Relaxed structures: amorphous SiO2/HfO2 with an oxide layer of 75% Bi and 25% Sn

Each slab has the added oxide between SiO2 below and HfO2 above. Learned potentials melted, quenched and relaxed it. DFT then relaxed only its middle, for up to 12 steps.

A slab (Bi6Hf24O109Si24Sn2), relaxed in r2SCAN:
165
Lattice="10.5 0 0 0 10.5 0 0 0 30" pbc="T T F"
O 7.592 0.254 5.501
O 5.003 0.852 5.492
O 8.409 8.034 5.506
O 10.147 10.115 5.727
O 2.281 0.068 5.778
O 4.732 4.597 5.941
O 7.334 5.437 5.878
O 6.743 2.852 6.047
Si 8.635 9.6 6.029
Si 6.46 1.243 6.162
O 3.147 2.494 6.245
O 2.041 4.934 6.215
Si 3.574 0.929 6.29
O 9.927 5.965 6.311
Si 8.407 6.592 6.337
Si 6.264 4.363 6.497
Si 3.355 4.049 6.63
Si 0.918 10.482 6.676
Si 0.693 5.272 7.082
O 0.814 1.424 7.398
O 8.428 9.501 7.638
O 0.218 3.897 7.747
O 3.861 0.274 7.766
O 6.341 0.931 7.754
O 7.872 6.981 7.829
O 5.873 8.886 7.945
O 0.94 9.397 7.88
O 6.105 4.55 8.128
O 3.555 4.084 8.255
O 1.153 6.205 8.31
Si 7.405 8.448 8.334
Si 5.293 10.36 8.406
Si 0.314 2.493 8.488
O 9.287 2.164 8.882
Si 4.897 4.13 9.169
Si 0.307 9.272 9.393
O 10.09 7.792 9.558
O 1.3 2.231 9.726
Si 0.407 6.364 9.76
O 7.421 8.392 9.938
O 5.576 2.939 10.016
O 9.834 10.43 10.042
O 5.139 10.489 10.023
O 10.301 4.912 10.206
O 4.702 5.349 10.204
Si 9.139 1.399 10.283
O 1.622 9.238 10.345
O 7.6 1.399 10.693
O 3.646 7.65 10.814
O 3.398 1.732 11.012
O 1.293 6.71 11.078
Si 6.569 2.529 11.246
Si 1.857 2.067 11.258
Si 2.177 8.053 11.276
Si 4.566 0.69 11.382
O 9.762 2.471 11.354
O 8.16 6.221 11.419
Si 4.538 6.419 11.38
Si 7.359 7.646 11.359
Si 10.482 3.931 11.525
O 5.879 7.214 11.806
O 1.536 3.576 11.851
O 7.212 3.807 12.023
O 1.287 0.938 12.243
O 5.646 1.601 12.198
O 4.101 10.071 12.434
O 7.951 8.64 12.475
Si 8.121 5.059 12.592
O 9.701 4.654 12.728
O 4.007 5.745 12.739
O 2.061 8.498 12.837
Bi 9.609 8.001 13.51
Si 3.227 9.399 13.601
O 7.794 5.681 14.028
O 9.754 9.962 14.015
Sn 0.679 0.766 14.138
O 0.056 2.605 14.383
O 4.1 8.395 14.506
Bi 4.847 6.306 14.595
O 2.435 10.426 14.599
O 2.741 6.079 15.257
O 8.499 7.728 15.331
Bi 2.404 4.106 15.938
O 8.005 3.91 15.975
Hf 8.898 5.755 16.014
Sn 9.474 2.628 16.059
O 4.563 4.178 16.093
Bi 2.042 7.954 16.182
Bi 7.455 9.398 16.156
O 10.355 0.817 16.306
O 0.164 7.018 16.508
O 5.993 7.965 16.593
O 10.445 4.339 16.668
O 8.521 6.302 17.866
O 2.988 7.159 17.912
O 2.7 4.536 18.011
O 6.659 10.185 18.048
O 9.048 2.239 18.13
Hf 4.737 3.981 18.083
O 1.097 9.264 18.081
O 9.002 9.316 18.052
O 3.798 2.089 18.163
O 1.073 2.311 18.279
Hf 4.934 7.762 18.285
Hf 0.009 0.516 18.387
O 5.472 5.792 18.406
O 4.005 9.607 18.366
Hf 10.287 7.638 18.548
Hf 5.158 0.771 18.848
O 6.262 2.734 18.75
Hf 10.473 3.938 18.788
O 0.53 5.81 18.846
Bi 7.361 5.988 19.709
O 6.436 7.959 19.662
Hf 7.857 2.205 19.823
Hf 2.51 2.356 19.793
Hf 2.386 5.874 19.752
Hf 2.499 9.271 19.783
Hf 7.753 9.47 19.76
O 1.401 0.511 19.917
O 9.194 0.576 20.116
O 1.262 7.702 20.07
O 8.966 3.945 20.182
O 3.928 4.082 20.169
O 3.833 7.54 20.244
O 8.996 7.693 20.191
O 6.601 0.621 20.323
O 1.33 3.978 20.267
O 3.863 0.671 20.357
O 2.72 2.348 21.913
O 7.968 2.352 21.924
O 2.717 5.852 21.917
O 7.964 5.854 21.93
O 2.715 9.343 21.913
O 7.963 9.347 21.926
O 5.248 2.347 22.114
O 10.496 2.349 22.118
O 5.247 5.848 22.111
O 10.493 5.849 22.118
O 5.244 9.345 22.119
O 10.492 9.345 22.122
Hf 4.135 0.596 22.396
Hf 9.383 0.597 22.408
Hf 4.133 4.097 22.396
Hf 9.381 4.098 22.411
Hf 4.13 7.596 22.399
Hf 9.377 7.597 22.412
Hf 1.473 2.345 23.501
Hf 6.718 2.346 23.508
Hf 1.468 5.846 23.504
Hf 6.712 5.846 23.511
Hf 1.471 9.343 23.503
Hf 6.717 9.345 23.511
O 0.326 0.597 23.93
O 2.766 0.594 23.867
O 5.571 0.598 23.93
O 8.013 0.599 23.879
O 0.325 4.099 23.932
O 2.766 4.093 23.87
O 5.57 4.099 23.927
O 8.013 4.094 23.885
O 0.324 7.594 23.935
O 2.766 7.599 23.877
O 5.569 7.593 23.93
O 8.013 7.601 23.891

A slab (Bi6Hf24O109Si24Sn2), relaxed in r2SCAN:
165
Lattice="10.5 0 0 0 10.5 0 0 0 30" pbc="T T F"
O 1.678 7.81 5.333
O 2.26 10.498 5.566
O 1.025 2.388 5.776
O 1.518 5.007 5.831
O 9.948 6.637 5.798
O 4.038 8.484 5.985
O 7.526 5.428 6.104
Si 1.042 6.544 6.114
Si 2.509 8.99 6.091
Si 2.102 1.363 6.441
O 3.497 2.172 6.431
O 5.747 3.474 6.506
O 9.637 4.157 6.524
O 5.216 6.1 6.466
O 5.687 0.768 6.591
Si 0.705 3.779 6.55
Si 9.001 5.64 6.653
Si 4.978 2.168 7.045
Si 6.244 4.941 6.952
Si 4.938 7.596 6.994
O 6.199 8.6 7.266
O 2.074 9.091 7.644
O 1.365 6.654 7.714
Si 6.011 10.142 7.732
O 1.629 1.094 7.989
O 8.922 6.267 8.144
O 0.963 3.523 8.153
O 7.383 0.137 8.4
O 9.574 1.588 8.449
O 4.189 7.248 8.362
O 6.573 4.87 8.559
Si 1.471 7.997 8.639
O 4.911 2.234 8.688
Si 0.591 2.062 8.793
O 4.709 10.22 8.758
O 10.448 8.305 9.066
Si 8.236 1.189 9.268
Si 9.543 7.009 9.425
O 7.412 2.554 9.574
Si 4.648 1.021 9.755
Si 7.035 4.088 9.92
Si 3.821 7.155 9.901
O 2.362 7.855 9.982
O 10.468 5.935 10.261
O 0.664 2.057 10.4
O 3.699 5.627 10.422
O 8.399 7.587 10.416
O 8.592 0.41 10.623
O 3.408 1.563 10.656
O 8.332 4.658 10.691
O 4.998 7.89 10.729
O 5.727 0.572 10.886
O 5.866 4.272 11.023
Si 9.674 5.151 11.45
Si 4.547 4.979 11.645
Si 0.411 2.32 11.981
Si 8.511 7.694 12.04
O 10.43 3.883 12.12
Si 8.677 0.206 12.213
Si 3.395 2.165 12.186
O 3.742 3.751 12.318
Si 5.454 7.73 12.28
Si 5.643 0.239 12.486
O 9.334 6.356 12.527
O 9.118 9.145 12.484
O 7.016 7.558 12.593
O 9.823 1.295 12.653
O 1.853 2.054 12.7
O 4.83 6.244 12.678
O 7.211 0.442 12.927
O 5.116 9.227 12.874
O 4.495 1.285 13.029
Bi 2.323 1.101 15.817
O 2.538 6.939 15.792
Bi 3.488 4.392 16.012
Bi 0.363 6.881 15.992
O 3.993 2.3 16.141
O 1.575 3.455 16.221
O 9.01 8.405 16.502
O 3.626 10.118 16.674
O 9.167 3.614 16.819
O 0.994 8.806 16.77
Bi 6.896 7.927 16.996
Bi 7.114 3.942 17.086
Sn 3.005 8.319 17.18
O 0.814 1.029 17.426
Sn 9.906 9.98 17.353
O 8.263 0.542 17.531
O 7.737 5.999 17.501
O 0.844 5.706 17.647
O 4.578 4.633 17.747
O 4.731 7.4 17.673
Hf 0.318 3.628 17.815
Bi 4.543 1.347 18.753
O 6.862 2.787 18.877
O 2.078 2.801 19.048
O 7.061 8.082 19.047
O 2.461 7.823 19.059
O 9.881 2.3 19.305
Hf 4.528 6.134 19.297
O 9.85 4.873 19.437
O 9.846 7.494 19.376
O 9.975 10.188 19.378
O 2.872 0.06 19.479
O 6.218 0.145 19.482
Hf 8.065 1.077 19.518
O 2.769 5.27 19.603
O 6.348 5.325 19.61
Hf 8.173 6.349 19.743
Hf 1.1 1.096 19.763
Hf 1.025 6.344 19.754
O 4.552 2.564 20.542
O 4.667 7.769 20.576
Hf 2.77 3.696 20.892
Hf 6.305 3.723 20.889
Hf 2.918 9 20.872
Hf 6.304 9.055 20.853
Hf 9.774 3.552 21.016
Hf 9.839 8.825 20.966
O 7.993 2.461 21.11
O 1.143 7.745 21.207
O 8.058 7.701 21.245
O 8.143 10.261 21.224
O 1.071 2.425 21.309
O 4.562 4.928 21.381
O 1.01 4.988 21.374
O 8.134 4.985 21.369
O 1.084 10.243 21.357
O 4.582 10.11 21.459
O 2.829 3.832 23.04
O 6.332 3.832 23.041
O 9.832 3.834 23.043
O 2.831 9.082 23.029
O 6.328 9.085 23.029
O 9.831 9.088 23.027
O 2.83 1.108 23.224
O 6.33 1.109 23.227
O 9.83 1.113 23.225
O 2.831 6.356 23.235
O 6.332 6.357 23.233
O 9.831 6.359 23.223
Hf 1.08 5.242 23.524
Hf 4.581 5.242 23.525
Hf 8.081 5.241 23.525
Hf 1.08 10.494 23.511
Hf 4.579 10.492 23.509
Hf 8.081 10.495 23.51
Hf 2.831 2.574 24.619
Hf 6.33 2.574 24.621
Hf 9.831 2.575 24.623
Hf 2.831 7.831 24.616
Hf 6.332 7.831 24.616
Hf 9.831 7.829 24.61
O 1.08 1.425 25.042
O 4.579 1.426 25.04
O 8.08 1.425 25.043
O 1.082 3.868 24.996
O 4.579 3.868 24.994
O 8.079 3.867 24.997
O 1.076 6.68 25.045
O 4.581 6.681 25.048
O 8.084 6.682 25.045
O 1.079 9.12 24.982
O 4.579 9.121 24.983
O 8.077 9.12 24.979

A slab (Bi6Hf24O109Si24Sn2), relaxed in r2SCAN:
165
Lattice="10.5 0 0 0 10.5 0 0 0 30" pbc="T T F"
O 0.426 2.668 5.416
O 3.056 2.138 5.539
O 5.72 2.302 5.481
O 8.345 2.953 5.569
O 6.562 4.777 6.047
Si 6.883 3.196 6.177
Si 4.426 1.811 6.329
Si 9.728 3.36 6.277
Si 1.737 2.535 6.372
O 10.031 4.957 6.402
O 4.343 6.039 6.371
O 3.531 8.483 6.45
O 1.696 6.511 6.55
O 4.562 0.267 6.706
Si 3.181 6.99 6.951
O 1.871 3.975 7.141
Si 5.746 5.693 7.096
Si 0.891 5.282 7.242
O 1.403 1.349 7.448
O 6.633 6.939 7.584
Si 4.098 9.515 7.572
O 4.299 2.592 7.753
O 6.863 2.815 7.771
O 9.836 2.84 7.831
O 9.449 0.381 8.306
Si 0.095 1.511 8.404
O 5.412 4.876 8.457
O 5.341 8.984 8.462
Si 5.512 3.273 8.571
O 3.284 7.019 8.586
O 7.892 8.933 8.633
O 2.936 9.624 8.724
O 0.522 5.616 8.78
Si 6.588 8.017 8.788
O 0.867 7.99 9.504
Si 2.511 8.174 9.478
Si 8.508 10.18 9.464
O 8.862 6.504 9.807
O 0.709 1.961 9.863
Si 10.495 6.629 9.892
O 5.632 2.716 10.021
O 7.186 0.382 10.153
O 6.522 7.406 10.268
O 9.558 10.01 10.705
O 3.291 2.016 10.973
Si 7.754 6.669 11.009
O 2.978 7.836 10.984
Si 1.666 1.986 11.17
Si 4.761 2.608 11.346
Si 6.327 0.188 11.539
O 0.209 6.285 11.477
O 5.069 9.682 11.535
O 1.318 0.527 11.834
O 7.138 5.361 11.777
O 4.776 4.069 11.978
Si 10.489 10.1 12.025
O 8.513 7.558 12.13
O 5.646 1.557 12.19
O 1.427 3.243 12.164
O 4.934 6.629 12.323
Si 3.374 7.044 12.355
O 0.445 8.621 12.45
Si 5.713 5.245 12.578
O 2.557 5.666 12.647
Si 10.05 7.27 12.627
O 7.384 10.237 12.63
Bi 3.759 10.092 13.165
O 9.774 0.195 13.346
Si 2.044 4.25 13.3
O 3.183 8.13 13.525
Si 8.307 10.379 13.912
O 3.277 3.493 14.12
O 9.943 6.803 14.145
O 5.866 4.989 14.19
O 0.889 4.548 14.366
O 8.03 9.046 14.819
O 5.062 10.1 14.783
O 7.855 1.108 14.908
O 0.558 1.957 15.456
Sn 4.303 4.534 15.508
O 3.383 6.271 15.618
Bi 0.697 6.086 15.693
Bi 7.467 5.996 16.085
Bi 6.563 9.786 16.089
Bi 2.366 1.729 16.342
O 5.953 7.664 16.318
Bi 9.23 1.863 16.415
O 9.605 5.013 16.708
O 5.941 4.576 16.764
O 2.867 3.839 16.853
Sn 4.057 7.585 16.928
O 2.837 9.107 16.963
O 9.62 10.412 16.984
O 1.609 1.04 18.247
O 7.716 6.012 18.334
O 4.137 6.087 18.374
O 0.975 6.001 18.552
O 4.494 0.623 18.695
O 7.704 0.727 18.735
O 0.819 3.476 18.689
O 7.926 3.487 18.717
O 7.79 8.688 18.723
Hf 9.683 4.736 18.785
O 4.59 8.587 18.758
O 4.425 3.506 18.91
Hf 2.595 4.635 18.913
Hf 6.159 4.579 18.928
O 0.823 8.879 18.873
Hf 2.699 9.887 18.893
Hf 9.484 9.862 18.859
Hf 6.141 10.025 19.284
O 9.804 0.892 20.12
Hf 0.983 2.045 20.166
Hf 7.948 2.099 20.24
O 9.568 6.128 20.227
Hf 0.869 7.306 20.174
Hf 7.843 7.266 20.17
Hf 4.365 1.987 20.264
O 6.075 6.069 20.308
Hf 4.336 7.194 20.263
O 2.64 6.064 20.449
O 2.636 0.83 20.51
O 2.599 3.391 20.63
O 2.702 8.602 20.594
O 6.118 0.883 20.704
O 6.239 3.381 20.654
O 9.646 3.382 20.655
O 6.152 8.593 20.742
O 9.543 8.581 20.667
O 0.891 2.215 22.344
O 4.393 2.215 22.341
O 7.901 2.213 22.345
O 0.89 7.466 22.334
O 4.392 7.467 22.334
O 7.896 7.462 22.336
O 0.889 4.74 22.536
O 4.39 4.739 22.537
O 7.893 4.739 22.537
O 0.89 9.993 22.528
O 4.395 9.993 22.53
O 7.894 9.99 22.525
Hf 2.638 3.626 22.827
Hf 6.141 3.627 22.828
Hf 9.641 3.622 22.831
Hf 2.64 8.879 22.814
Hf 6.143 8.876 22.818
Hf 9.642 8.873 22.814
Hf 0.891 0.958 23.924
Hf 4.394 0.962 23.923
Hf 7.894 0.955 23.923
Hf 0.889 6.214 23.92
Hf 4.389 6.215 23.921
Hf 7.892 6.212 23.923
O 9.642 2.25 24.306
O 2.643 2.253 24.298
O 6.141 2.253 24.298
O 6.141 5.067 24.35
O 2.638 7.506 24.286
O 6.138 7.507 24.292
O 9.641 7.505 24.292
O 2.641 10.312 24.343
O 6.146 10.311 24.346
O 9.64 10.306 24.344
O 2.638 5.065 24.351
O 9.639 5.063 24.353

A slab (Bi6Hf24O109Si24Sn2), relaxed in r2SCAN:
165
Lattice="10.5 0 0 0 10.5 0 0 0 30" pbc="T T F"
O 8.34 2.939 5.344
O 9.342 5.638 5.584
O 2.795 9.296 5.774
O 4.373 0.968 5.932
O 0.444 3.66 5.942
O 0.24 7.899 5.908
Si 9.357 4.074 6.03
O 2.63 5.498 6.049
O 7.881 7.636 6.305
O 5.598 9.187 6.354
O 2.979 3.093 6.549
O 5.832 3.13 6.473
Si 9.432 7.019 6.451
Si 4.148 9.952 6.48
O 5.072 6.774 6.642
Si 1.552 8.604 6.647
Si 1.805 4.212 6.674
Si 4.413 2.364 6.781
Si 7.42 2.819 6.752
Si 6.339 7.835 6.919
Si 3.541 6.37 7.097
O 8.438 3.956 7.428
O 2.469 7.542 7.512
O 0.802 9.751 7.511
O 7.462 1.465 7.686
O 9.897 6.681 7.992
O 1.189 4.68 8.131
O 3.784 10.035 8.072
O 4.423 2.023 8.369
O 3.766 5.393 8.372
O 6.7 7.83 8.496
O 9.77 1.144 8.736
Si 0.62 0.262 8.75
O 1.883 1.278 8.751
Si 3.447 0.871 8.934
Si 0.252 5.694 8.992
Si 8.202 1.289 9.14
O 1.114 6.822 9.832
Si 4.309 5.596 9.874
O 7.635 0.004 9.975
O 5.891 5.85 10.011
Si 6.777 7.214 9.981
O 0.769 9.94 10.118
O 8.04 2.541 10.166
O 9.983 4.903 10.153
O 8.24 6.732 10.415
O 3.672 6.979 10.404
O 3.341 0.335 10.497
O 3.837 4.303 10.695
Si 2.18 7.178 10.973
O 6.37 8.404 10.985
Si 1.997 10.142 11.162
Si 9.105 5.697 11.289
Si 7.125 9.789 11.388
Si 8.459 2.873 11.701
O 2.214 8.631 11.689
O 9.982 2.365 11.982
O 8.302 4.463 11.995
O 5.96 0.172 12.1
O 2.099 2.96 12.11
Si 3.616 3.522 12.083
O 4.782 2.444 12.2
O 1.997 6.099 12.152
O 1.402 0.504 12.385
O 9.862 6.515 12.441
O 8.329 9.567 12.428
Si 0.906 2.022 12.694
O 7.434 2.2 12.771
Si 5.925 1.557 12.916
O 3.742 4.547 13.359
Si 2.633 5.718 13.555
O 0.681 2.113 14.281
O 3.392 6.933 14.326
Bi 9.284 9.637 14.346
O 5.569 1.467 14.483
O 1.442 5.166 14.512
Bi 10.006 6.048 14.508
O 0.53 7.876 14.952
O 2.686 10.216 15.14
Sn 2.405 8.351 15.333
O 8.283 8.075 15.44
O 7.865 0.056 15.703
Bi 1.784 1.479 15.954
Bi 6.767 1.77 16.169
O 0.135 0.439 16.598
Bi 3.123 5.238 16.617
O 9.543 4.668 16.68
Bi 7.514 5.638 16.69
O 5.717 7.678 16.889
O 2.969 7.398 16.983
Hf 7.234 8.955 16.997
O 5.071 4.633 17.092
O 5.851 0.205 17.24
O 8.232 7.184 17.978
O 0.789 2.538 18.179
O 7.767 4.636 18.521
Hf 4.514 7.694 18.535
O 8.639 9.651 18.497
Hf 10.22 0.714 18.554
O 8.787 2.205 18.569
Hf 9.935 4.021 18.559
O 3.526 9.563 18.612
O 3.566 2.374 18.734
O 6.019 2.472 18.682
O 3.234 5.639 18.709
O 0.315 5.987 18.742
O 0.719 9.289 18.655
Hf 4.845 0.694 19.02
Hf 9.992 7.779 19.024
Hf 4.897 4.156 19.154
O 6.045 8.956 19.157
O 5.684 6.195 19.395
O 1.094 0.775 20.113
Hf 7.5 2.461 20.144
Sn 2.165 2.471 20.185
O 0.973 4.085 20.226
Hf 7.435 5.742 20.2
Hf 2.184 9.412 20.163
Hf 1.913 5.903 20.255
Hf 7.548 9.629 20.269
O 6.317 0.726 20.421
O 3.463 7.657 20.502
O 8.866 0.665 20.648
O 8.866 4.158 20.607
O 0.893 7.679 20.561
O 8.573 7.654 20.578
O 3.567 0.572 20.699
O 3.51 4.122 20.706
O 6.278 4.087 20.658
O 2.388 2.392 22.313
O 7.64 2.391 22.303
O 2.39 5.89 22.314
O 7.641 5.891 22.303
O 2.388 9.393 22.314
O 7.639 9.392 22.304
O 4.914 2.387 22.509
O 10.167 2.388 22.504
O 4.915 5.886 22.507
O 10.168 5.888 22.502
O 4.914 9.387 22.509
O 10.166 9.387 22.505
Hf 3.801 0.637 22.8
Hf 9.053 0.637 22.788
Hf 3.801 4.136 22.8
Hf 9.053 4.138 22.788
Hf 3.803 7.637 22.799
Hf 9.054 7.637 22.788
Hf 1.136 2.386 23.896
Hf 6.39 2.386 23.89
Hf 1.136 5.886 23.895
Hf 6.39 5.886 23.889
Hf 1.136 9.386 23.896
Hf 6.39 9.386 23.89
O 2.431 0.64 24.273
O 5.244 0.636 24.321
O 7.683 0.639 24.261
O 10.49 0.637 24.316
O 2.43 4.137 24.272
O 5.243 4.137 24.321
O 7.683 4.139 24.259
O 10.489 4.138 24.318
O 2.431 7.639 24.27
O 5.243 7.636 24.321
O 7.682 7.638 24.258
O 10.489 7.636 24.318

A slab (Bi6Hf24O109Si24Sn2), relaxed in r2SCAN:
165
Lattice="10.5 0 0 0 10.5 0 0 0 30" pbc="T T F"
O 6.88 1.986 5.482
O 9.453 3.037 5.471
O 0.9 5.006 5.575
O 8.8 5.603 5.696
O 7.811 8.13 5.717
O 8.746 0.333 5.855
O 3.539 5.602 5.873
O 6.226 5.941 5.975
O 4.389 0.881 6.134
Si 8.409 1.913 6.058
Si 9.922 4.499 6.091
O 1.839 7.519 6.086
O 4.967 3.49 6.181
Si 2.026 5.938 6.339
Si 7.684 6.596 6.318
Si 5.539 1.998 6.404
O 10.185 8.838 6.404
O 2.057 10.131 6.386
Si 4.941 5.082 6.491
Si 8.664 9.329 6.465
Si 1.22 8.806 6.828
Si 3.386 0.126 7.175
O 8.416 2.32 7.629
O 10.035 4.465 7.72
O 1.813 5.718 7.94
O 7.998 6.759 7.933
O 3.985 9.291 7.861
O 5.978 1.661 7.95
O 8.048 9.364 7.985
O 4.933 5.23 8.095
O 3.024 1.074 8.419
O 1.264 8.725 8.45
O 1.68 3.224 8.517
Si 0.859 4.606 8.634
O 5.887 7.891 8.644
Si 7.259 2.281 8.744
Si 7.469 8.053 8.785
Si 4.512 8.521 9.162
Si 2.765 2.369 9.329
O 6.671 3.691 9.407
Si 5.171 4.396 9.461
O 4.138 3.169 9.552
O 3.512 7.321 9.569
O 7.866 1.345 9.935
Si 0.834 9.257 9.92
O 10.27 10.498 9.853
O 0.303 4.923 10.066
O 8.043 7.742 10.291
O 4.695 9.551 10.404
Si 9.219 0.9 10.732
O 4.794 5.397 10.732
O 0.056 8.1 10.725
O 2.169 2.114 10.799
O 2.139 9.549 10.821
Si 3.627 6.543 10.995
O 10.024 2.242 11.117
Si 9.233 7.511 11.405
O 2.19 5.969 11.458
Si 0.732 5.277 11.559
Si 3.567 9.326 11.585
Si 0.97 2.383 11.857
O 3.942 7.767 12.034
O 8.769 0.139 12.094
O 9.912 6.128 12.052
O 0.935 3.927 12.425
O 3.706 0.005 12.681
O 8.616 8.157 12.755
O 1.1 1.339 13.027
Si 8.644 9.665 13.398
O 1.955 8.773 13.676
Bi 5.162 1.422 13.782
O 4.043 3.142 13.919
Sn 2.161 0.16 14.179
O 7.268 9.992 14.222
O 2.553 5.923 14.468
O 9.831 9.674 14.483
Bi 0.98 7.304 14.7
Bi 6.552 6.099 14.931
O 3.856 0.521 15.223
O 7.505 3.835 15.332
Bi 3.035 4.205 15.463
O 1.089 0.935 15.651
O 5.331 7.712 15.741
O 5.968 1.505 16.024
O 5.079 4.907 16.07
Hf 7.386 10.451 16.193
O 8.882 1.193 16.376
O 1.198 8.552 16.439
Bi 9.385 3.315 16.545
O 7.853 6.394 16.485
Hf 10.429 10.136 16.454
Sn 6.202 3.4 16.776
O 8.601 9.026 16.895
Si 4.492 7.647 17.112
O 3.142 6.757 17.346
O 3.797 9.122 17.445
Hf 4.375 0.669 17.455
O 2.616 1.388 17.679
O 1.58 4.096 17.789
O 6.376 10.198 17.938
O 7.773 3.442 17.981
Hf 7.787 7.528 18.117
O 5.049 2.661 18.206
O 5.701 7.357 18.273
Hf 2.004 8.474 18.444
O 0.631 10.118 18.428
O 10.066 2.56 18.509
O 0.8 6.891 18.561
Hf 1.541 2.337 18.947
Hf 2.267 5.416 19.049
O 4.265 5.202 19.183
O 8.561 6.074 19.21
O 4.381 0.336 19.445
O 8.903 8.575 19.585
O 3.176 7.476 19.835
O 8.319 0.738 19.855
Bi 8.537 2.889 20.014
O 2.834 3.383 20.028
Hf 6.198 10.463 19.969
Hf 4.813 3.455 20.154
Hf 5.003 6.832 20.223
Hf 10.081 6.877 20.205
Hf 10.06 10.227 20.194
O 0.728 1.396 20.609
O 0.892 5.31 20.613
O 0.788 8.602 20.642
O 6.194 1.912 20.678
O 6.048 5.051 20.748
O 6.125 8.547 20.655
O 10.051 3.347 22.329
O 4.802 3.351 22.337
O 10.05 6.85 22.329
O 4.802 6.852 22.336
O 4.803 10.354 22.336
O 10.052 10.351 22.333
O 2.082 3.353 22.524
O 7.331 3.354 22.53
O 2.081 6.851 22.529
O 7.331 6.855 22.536
O 2.083 10.35 22.527
O 7.332 10.356 22.531
Hf 0.967 1.601 22.81
Hf 6.216 1.604 22.82
Hf 0.969 5.1 22.811
Hf 6.219 5.104 22.821
Hf 0.969 8.601 22.812
Hf 6.22 8.605 22.819
Hf 3.553 3.351 23.919
Hf 8.807 3.351 23.917
Hf 3.555 6.85 23.921
Hf 8.809 6.851 23.92
Hf 3.555 10.351 23.919
Hf 8.806 10.353 23.919
O 2.41 1.604 24.336
O 4.852 1.601 24.296
O 7.661 1.605 24.344
O 10.104 1.602 24.289
O 2.41 5.101 24.341
O 4.853 5.103 24.295
O 7.663 5.102 24.347
O 10.105 5.099 24.286
O 2.41 8.602 24.342
O 4.853 8.601 24.292
O 7.663 8.607 24.346
O 10.105 8.597 24.288
